Relaxed crystal structures

CuHgI3 (C2221), relaxed in r2SCAN+rVV10:
{"group": "C222_1", "cell": {"a": 18.628, "b": 6.106, "c": 6.046}, "sites": [["Cu", "4a", 0.7508, 0, 0], ["Hg", "4a", 0.4139, 0, 0], ["I", "4b", 0, 0.7882, 0.25], ["I", "8c", 0.8282, 0.2296, 0.2727]]}

Cu2HgTeI2 (Cmc21), relaxed in r2SCAN+rVV10:
{"group": "Cmc2_1", "cell": {"a": 13.284, "b": 7.521, "c": 7.09}, "sites": [["Cu", "8b", 0.172, 0.3571, 0], ["Hg", "4a", 0, 0.0563, 0.5729], ["Te", "4a", 0, 0.2542, 0.8877], ["I", "8b", 0.1754, 0.3172, 0.3672]]}

Cu2HgTeI2 (P31), relaxed in r2SCAN+rVV10:
{"group": "P3_1", "cell": {"a": 7.608, "c": 10.632}, "sites": [["Hg", "3a", 0.1426, 0.021, 0.002], ["Te", "3a", 0.3052, 0.1306, 0.2335], ["Cu", "3a", 0.879, 0.4089, -0.0254], ["Cu", "3a", 0.5454, 0.753, -0.0226], ["I", "3a", 0.9168, 0.4746, 0.2214], ["I", "3a", 0.5626, 0.7753, 0.2242]]}

CuHg2Te2I (Cmc21), relaxed in r2SCAN+rVV10:
{"group": "Cmc2_1", "cell": {"a": 13.735, "b": 7.705, "c": 7.349}, "sites": [["Hg", "8b", 0.1935, 0.359, 0.02], ["Cu", "4a", 0, 0.148, 0.5106], ["I", "4a", 0, 0.1607, 0.8664], ["Te", "8b", 0.1466, 0.3143, 0.3868]]}

Cu3Hg2I7 (C2221), relaxed in r2SCAN+rVV10:
{"group": "C222_1", "cell": {"a": 43.164, "b": 6.058, "c": 6.082}, "sites": [["Cu", "4a", 0.7494, 0, 0], ["Cu", "4a", 0.3181, 0, 0], ["Cu", "4a", 0.1817, 0, 0], ["Hg", "4a", 0.8894, 0, 0], ["Hg", "4a", 0.4633, 0, 0], ["I", "8c", 0.7839, 0.2479, 0.2484], ["I", "8c", 0.8517, 0.2701, 0.7309], ["I", "8c", 0.926, 0.2525, 0.2894], ["I", "4b", 0, 0.7904, 0.25]]}

HgBe2Te3 (I-4m2), relaxed in r2SCAN:
{"group": "I-4m2", "cell": {"a": 4.164, "c": 18.336}, "sites": [["Hg", "2a", 0, 0, 0], ["Be", "4e", 0, 0, 0.3252], ["Te", "4f", 0, 0.5, 0.1023], ["Te", "2d", 0, 0.5, 0.75]]}

HgBeTe2 (P-4m2), relaxed in r2SCAN:
{"group": "P-4m2", "cell": {"a": 4.264, "c": 6.276}, "sites": [["Hg", "1a", 0, 0, 0], ["Be", "1c", 0.5, 0.5, 0.5], ["Te", "2g", 0, 0.5, 0.292]]}
